Relaxed crystal structures

GdMnO3 (Pnma), relaxed in r2SCAN+U:
{"group": "Pnma", "cell": {"a": 5.855, "b": 7.462, "c": 5.339}, "sites": [["Gd", "4c", 0.079, 0.25, 0.4832], ["Mn", "4a", 0, 0, 0], ["O", "4c", 0.4665, 0.25, 0.6061], ["O", "8d", 0.176, 0.5513, 0.7061]]}
